Relaxed surfaces of Mo2Ga2C (P63/mmc)

Miller indices refer to the conventional cell with roughly a = 3.0 Å, c = 18.0 Å. A slab's termination, or an adsorbate's site, needn't be the most stable one. Unless it was free, the lattice is the bulk crystal's, which may come from another functional.

A (0001) slab with H added as an adsorbate (C8Ga16HMo16), relaxed in RPBE with the first 20 atoms held:
41
Lattice="6.1559 0 0 -3.078 5.3312 0 0 0 30.3041" pbc="T T F"
Ga 1.539 0.889 5.977
Ga 4.617 0.889 5.977
Ga 0 3.554 5.977
Ga 3.078 3.554 5.977
Mo 0 1.777 8.185
Mo 3.078 1.777 8.185
Mo -1.539 4.443 8.185
Mo 1.539 4.443 8.185
C 0 0 9.349
C 3.078 0 9.349
C -1.539 2.666 9.349
C 1.539 2.666 9.349
Mo 1.539 0.889 10.516
Mo 4.617 0.889 10.516
Mo 0 3.554 10.516
Mo 3.078 3.554 10.516
Ga 0 1.777 12.648
Ga 3.078 1.777 12.648
Ga -1.539 4.443 12.648
Ga 1.539 4.443 12.648
Ga -0.002 1.778 15.156
Ga 3.077 1.777 15.157
Ga -1.54 4.442 15.157
Ga 1.54 4.444 15.155
Mo 1.537 0.891 17.27
Mo 4.614 0.88 17.294
Mo 0.008 3.562 17.294
Mo 3.067 3.56 17.294
C -1.54 2.667 18.446
C 1.537 2.685 18.466
C 0.014 5.324 18.466
C 3.058 5.323 18.466
Mo 0.01 1.772 19.608
Mo 3.065 1.772 19.612
Mo -1.541 4.459 19.607
Mo 1.54 4.446 19.741
Ga 1.533 0.886 21.732
Ga 4.614 1.088 21.781
Ga -0.169 3.46 21.768
Ga 3.247 3.456 21.78
H 1.553 0.899 23.303

A (0001) slab with H added as an adsorbate (C8Ga16HMo16), relaxed in RPBE with the first 20 atoms held:
41
Lattice="6.1559 0 0 -3.078 5.3312 0 0 0 30.3041" pbc="T T F"
Ga 1.539 0.889 5.977
Ga 4.617 0.889 5.977
Ga 0 3.554 5.977
Ga 3.078 3.554 5.977
Mo 0 1.777 8.185
Mo 3.078 1.777 8.185
Mo -1.539 4.443 8.185
Mo 1.539 4.443 8.185
C 0 0 9.349
C 3.078 0 9.349
C -1.539 2.666 9.349
C 1.539 2.666 9.349
Mo 1.539 0.889 10.516
Mo 4.617 0.889 10.516
Mo 0 3.554 10.516
Mo 3.078 3.554 10.516
Ga 0 1.777 12.648
Ga 3.078 1.777 12.648
Ga -1.539 4.443 12.648
Ga 1.539 4.443 12.648
Ga 0.001 1.778 15.155
Ga 3.075 1.779 15.156
Ga -1.54 4.442 15.156
Ga 1.54 4.439 15.156
Mo 1.538 0.896 17.285
Mo 4.613 0.886 17.287
Mo 0.006 3.55 17.285
Mo 3.071 3.55 17.292
C -0.002 5.33 18.449
C 6.144 0.006 18.463
C 1.556 2.676 18.465
C 4.616 2.653 18.463
Mo 0.019 1.788 19.615
Mo 3.075 1.755 19.648
Mo -1.547 4.438 19.592
Mo 1.518 4.451 19.648
Ga 1.63 0.757 21.837
Ga 4.796 0.992 21.795
Ga 3.095 3.564 21.789
Ga -0.068 3.698 21.837
H -0.512 5.035 23.023
